Relaxed crystal structures

K3NbO(AsO4)2 (Pnma), relaxed in r2SCANh:
{"group": "Pnma", "cell": {"a": 22.416, "b": 5.427, "c": 7.879}, "sites": [["K", "4c", 0.0323, 0.25, 0.1197], ["K", "4c", 0.2031, 0.25, 0.5194], ["K", "4c", 0.4025, 0.25, 0.846], ["Nb", "4c", 0.3546, 0.25, 0.3143], ["As", "4c", 0.0614, 0.25, 0.6393], ["As", "4c", 0.2085, 0.25, 0.0466], ["O", "4c", 0.0115, 0.25, 0.7924], ["O", "4c", 0.0397, 0.25, 0.4408], ["O", "4c", 0.1588, 0.25, 0.2007], ["O", "4c", 0.2807, 0.25, 0.1019], ["O", "4c", 0.4075, 0.25, 0.4742], ["O", "8d", 0.1103, 0.0053, 0.6623], ["O", "8d", 0.2008, 0.0045, 0.9134]]}

Ca4AsCl5 (C2/m), relaxed in r2SCANh:
{"group": "C2/m", "cell": {"a": 17.595, "b": 4.14, "c": 8.058, "beta": 106.5}, "sites": [["Ca", "4i", 0.1691, 0, 0.119], ["Ca", "4i", 0.4984, 0, 0.7534], ["As", "2a", 0, 0, 0], ["Cl", "2c", 0, 0, 0.5], ["Cl", "4i", 0.3303, 0, 0.1275], ["Cl", "4i", 0.3321, 0, 0.6595]]}

Ca4AsCl5 (Cmmm), relaxed in r2SCANh:
{"group": "Cmmm", "cell": {"a": 5.731, "b": 17.215, "c": 5.62}, "sites": [["As", "2a", 0, 0, 0], ["Ca", "2b", 0.5, 0, 0], ["Ca", "2d", 0, 0, 0.5], ["Ca", "4i", 0, 0.1655, 0], ["Cl", "2c", 0.5, 0, 0.5], ["Cl", "4i", 0, 0.3287, 0], ["Cl", "4j", 0, 0.1621, 0.5]]}

TlPbCuAs2S5 (P-1), relaxed in r2SCANh:
{"group": "P-1", "cell": {"a": 7.882, "b": 8.1, "c": 9.162, "alpha": 66.87, "beta": 74.35, "gamma": 64.9}, "sites": [["Tl", "2i", 0.2092, 0.3414, 0.378], ["Pb", "2i", 0.2491, 0.0453, 0.9121], ["Cu", "2i", 0.3804, 0.784, 0.3815], ["As", "2i", 0.0551, 0.8679, 0.6875], ["As", "2i", 0.4103, 0.4535, 0.8604], ["S", "2i", 0.1402, 0.6845, 0.9385], ["S", "2i", 0.1345, 0.8589, 0.256], ["S", "2i", 0.3217, 0.3987, 0.6781], ["S", "2i", 0.3252, 0.9191, 0.5735], ["S", "2i", 0.3759, 0.206, 0.0788]]}

TlPbCuAs2S5 (P-1), no spin, relaxed in r2SCANh:
{"group": "P-1", "cell": {"a": 7.882, "b": 8.101, "c": 9.162, "alpha": 66.87, "beta": 74.35, "gamma": 64.9}, "sites": [["Tl", "2i", 0.2093, 0.3414, 0.3779], ["Pb", "2i", 0.2491, 0.0453, 0.9121], ["Cu", "2i", 0.3803, 0.7839, 0.3815], ["As", "2i", 0.0551, 0.8678, 0.6875], ["As", "2i", 0.4103, 0.4534, 0.8603], ["S", "2i", 0.1403, 0.6845, 0.9385], ["S", "2i", 0.1344, 0.8589, 0.256], ["S", "2i", 0.3218, 0.3988, 0.678], ["S", "2i", 0.3252, 0.9191, 0.5735], ["S", "2i", 0.376, 0.2059, 0.0787]]}

TlAgPbAs2S5 (P-1), relaxed in r2SCANh:
{"group": "P-1", "cell": {"a": 7.947, "b": 8.145, "c": 9.268, "alpha": 65.42, "beta": 75.28, "gamma": 66.22}, "sites": [["Tl", "2i", 0.2026, 0.3509, 0.362], ["Ag", "2i", 0.3873, 0.7464, 0.4126], ["Pb", "2i", 0.2533, 0.0392, 0.9079], ["As", "2i", 0.0488, 0.8841, 0.6933], ["As", "2i", 0.3937, 0.4639, 0.8601], ["S", "2i", 0.124, 0.8541, 0.2458], ["S", "2i", 0.1356, 0.6801, 0.9441], ["S", "2i", 0.288, 0.4252, 0.6785], ["S", "2i", 0.3146, 0.9401, 0.5897], ["S", "2i", 0.3741, 0.2051, 0.0755]]}

Zn4O(AsO4)2 (P21/c), relaxed in r2SCANh:
{"group": "P2_1/c", "cell": {"a": 9.778, "b": 8.166, "c": 10.388, "beta": 120.9}, "sites": [["Zn", "4e", 0.0162, 0.1926, 0.0059], ["Zn", "4e", 0.2947, 0.7429, 0.9578], ["Zn", "4e", 0.3456, 0.1816, 0.5226], ["Zn", "4e", 0.3988, 0.0197, 0.8454], ["As", "4e", 0.0012, 0.5166, 0.2147], ["As", "4e", 0.3427, 0.5051, 0.7348], ["O", "4e", 0.0223, 0.0001, 0.1368], ["O", "4e", 0.0543, 0.6569, 0.8861], ["O", "4e", 0.105, 0.1701, 0.4042], ["O", "4e", 0.1928, 0.5719, 0.2846], ["O", "4e", 0.2602, 0.663, 0.6155], ["O", "4e", 0.2779, 0.1787, 0.1542], ["O", "4e", 0.3242, 0.5245, 0.8864], ["O", "4e", 0.4556, 0.0156, 0.6933], ["O", "4e", 0.4946, 0.1743, 0.0083]]}

Na2NbO2(AsO4) (C2/c), relaxed in r2SCANh:
{"group": "C2/c", "cell": {"a": 14.497, "b": 10.792, "c": 7.276, "beta": 108.52}, "sites": [["Na", "4e", 0, 0.0067, 0.25], ["Na", "4e", 0, 0.4557, 0.25], ["Na", "8f", 0.1412, 0.2106, 0.061], ["Nb", "8f", 0.2104, 0.4989, 0.6127], ["As", "8f", 0.1281, 0.1887, 0.5471], ["O", "8f", 0.0169, 0.1428, 0.5283], ["O", "8f", 0.0995, 0.4191, 0.0587], ["O", "8f", 0.1328, 0.343, 0.5055], ["O", "8f", 0.1616, 0.1188, 0.371], ["O", "8f", 0.2037, 0.1576, 0.7748], ["O", "8f", 0.2391, 0.4495, 0.8746]]}
